Relaxed structures: Cmcm YGe(001) on Fm-3m Cu(111)

3 cells of YGe(001) on 13 of Cu(111), with [100] along [1-21]; the film is strained by +2.4% and +2.2% in the plane and −1.2% along its normal. The learned potential PET-MAD placed the film on the substrate, for up to three pairs of terminations. DFT then relaxed up to 6 Å on each side of the interface, with the rest of the substrate held and the rest of the film rigid, and the same atoms of each slab alone.

The interface (78 Cu, 18 Ge and 18 Y atoms), relaxed in r2SCAN+rVV10:
114
Lattice="0 4.3716 0 -16.4056 -2.1858 0 0 0 35.84" pbc="T T F"
Cu -15.143 -1.462 6.802
Cu -12.619 -1.462 6.802
Cu -13.881 0.724 6.802
Cu -11.357 0.724 6.802
Cu -8.833 0.724 6.802
Cu -6.309 0.724 6.802
Cu -3.785 0.724 6.802
Cu -1.261 0.724 6.802
Cu -10.095 2.909 6.802
Cu -7.571 2.909 6.802
Cu -5.047 2.909 6.802
Cu -2.523 2.909 6.802
Cu 0.001 2.909 6.802
Cu -13.882 -0.734 8.829
Cu -11.358 -0.734 8.829
Cu -8.834 -0.734 8.829
Cu -6.31 -0.734 8.829
Cu -15.144 1.452 8.829
Cu -12.62 1.452 8.829
Cu -10.096 1.452 8.829
Cu -7.572 1.452 8.829
Cu -5.048 1.452 8.829
Cu -2.524 1.452 8.829
Cu 0 1.452 8.829
Cu -3.786 3.638 8.829
Cu -1.262 3.638 8.829
Cu -16.401 -2.184 10.862
Cu -15.139 0.002 10.862
Cu -12.615 0.002 10.862
Cu -10.091 0.002 10.862
Cu -7.567 0.002 10.862
Cu -5.043 0.002 10.862
Cu -2.519 0.002 10.862
Cu -13.877 2.188 10.862
Cu -11.353 2.188 10.862
Cu -8.829 2.188 10.862
Cu -6.305 2.188 10.862
Cu -3.781 2.188 10.862
Cu -1.257 2.188 10.862
Cu -15.147 -1.452 12.912
Cu -12.614 -1.464 12.916
Cu -16.394 0.725 12.922
Cu -13.883 0.742 12.903
Cu -11.368 0.725 12.905
Cu -8.834 0.744 12.902
Cu -6.296 0.712 12.911
Cu -3.783 0.738 12.914
Cu -1.262 0.717 12.905
Cu -10.094 2.929 12.909
Cu -7.568 2.92 12.894
Cu -5.053 2.91 12.919
Cu -2.519 2.911 12.93
Cu -13.856 -0.706 14.91
Cu -8.817 -0.691 14.923
Cu -10.127 1.46 14.911
Cu -7.53 1.452 14.908
Cu -3.795 3.653 14.929
Cu -6.32 -0.758 15.01
Cu -11.366 -0.736 14.98
Cu -5.071 1.447 14.969
Cu -2.504 1.425 14.974
Cu -0.029 1.422 14.956
Cu -15.126 1.493 14.966
Cu -12.608 1.451 14.993
Cu -1.233 3.604 14.978
Cu -8.817 2.174 16.802
Cu -15.163 -0.015 16.861
Cu -3.804 2.209 16.902
Cu -2.491 -0.1 16.998
Cu -10.098 0.039 16.975
Cu -7.599 0.047 17.044
Cu -5.041 0.013 17.036
Cu -13.829 2.29 17.008
Cu -12.622 0.066 17.086
Cu -1.271 2.084 17.101
Cu -16.353 2.161 17.124
Cu -11.289 2.194 17.092
Cu -6.314 2.245 17.202
Ge -12.176 -1.209 19.158
Ge -6.594 0.815 19.169
Ge -1.199 3.305 19.168
Y -14.511 0.911 19.324
Y -3.527 0.999 19.335
Y -9.002 3.076 19.292
Y -11.442 0.936 21.115
Y -5.967 3.089 21.145
Ge -13.883 -1.275 21.21
Ge -8.402 0.91 21.186
Y -0.505 0.988 21.154
Ge -2.935 3.157 21.22
Ge -12.004 -1.251 23.14
Y -14.466 0.931 23.17
Ge -6.541 0.921 23.151
Y -3.53 0.946 23.176
Y -8.998 3.112 23.158
Ge -1.069 3.141 23.156
Ge -13.907 -1.249 25.094
Y -11.469 0.937 25.099
Ge -8.438 0.937 25.094
Y -0.532 0.937 25.099
Y -6 3.123 25.099
Ge -2.97 3.123 25.094
Ge -12.034 -1.246 27.076
Y -14.466 0.935 27.121
Ge -6.565 0.94 27.076
Y -3.529 0.935 27.121
Y -8.998 3.121 27.121
Ge -1.097 3.126 27.076
Y -11.542 0.938 29.012
Y -0.605 0.938 29.012
Y -6.073 3.124 29.012
Ge -13.624 -1.25 29.094
Ge -8.155 0.936 29.094
Ge -2.687 3.122 29.094

The strained slab of Cmcm YGe(001) alone (18 Ge and 18 Y atoms), relaxed in r2SCAN+rVV10:
36
Lattice="0 4.3716 0 -16.4056 -2.1858 0 0 0 23.04" pbc="T T F"
Ge -12.262 -1.284 6.503
Ge -6.793 0.903 6.503
Ge -1.324 3.088 6.504
Y -14.334 0.902 6.631
Y -3.396 0.902 6.631
Y -8.864 3.088 6.631
Y -11.391 0.903 8.508
Ge -8.327 0.902 8.55
Y -0.454 0.903 8.509
Y -5.922 3.088 8.509
Ge -13.796 -1.284 8.55
Ge -2.859 3.088 8.55
Ge -11.949 -1.285 10.532
Y -14.421 0.902 10.529
Ge -6.48 0.901 10.532
Y -3.483 0.902 10.529
Y -8.952 3.087 10.529
Ge -1.012 3.087 10.532
Ge -13.851 -1.284 12.479
Y -11.413 0.902 12.483
Ge -8.382 0.902 12.479
Y -0.476 0.902 12.483
Y -5.945 3.087 12.483
Ge -2.914 3.087 12.479
Ge -11.978 -1.281 14.46
Y -14.411 0.9 14.505
Ge -6.509 0.905 14.46
Y -3.474 0.9 14.505
Y -8.942 3.085 14.505
Ge -1.041 3.091 14.46
Y -11.486 0.903 16.396
Y -0.549 0.903 16.396
Y -6.018 3.089 16.396
Ge -13.568 -1.285 16.478
Ge -8.1 0.901 16.478
Ge -2.631 3.086 16.478
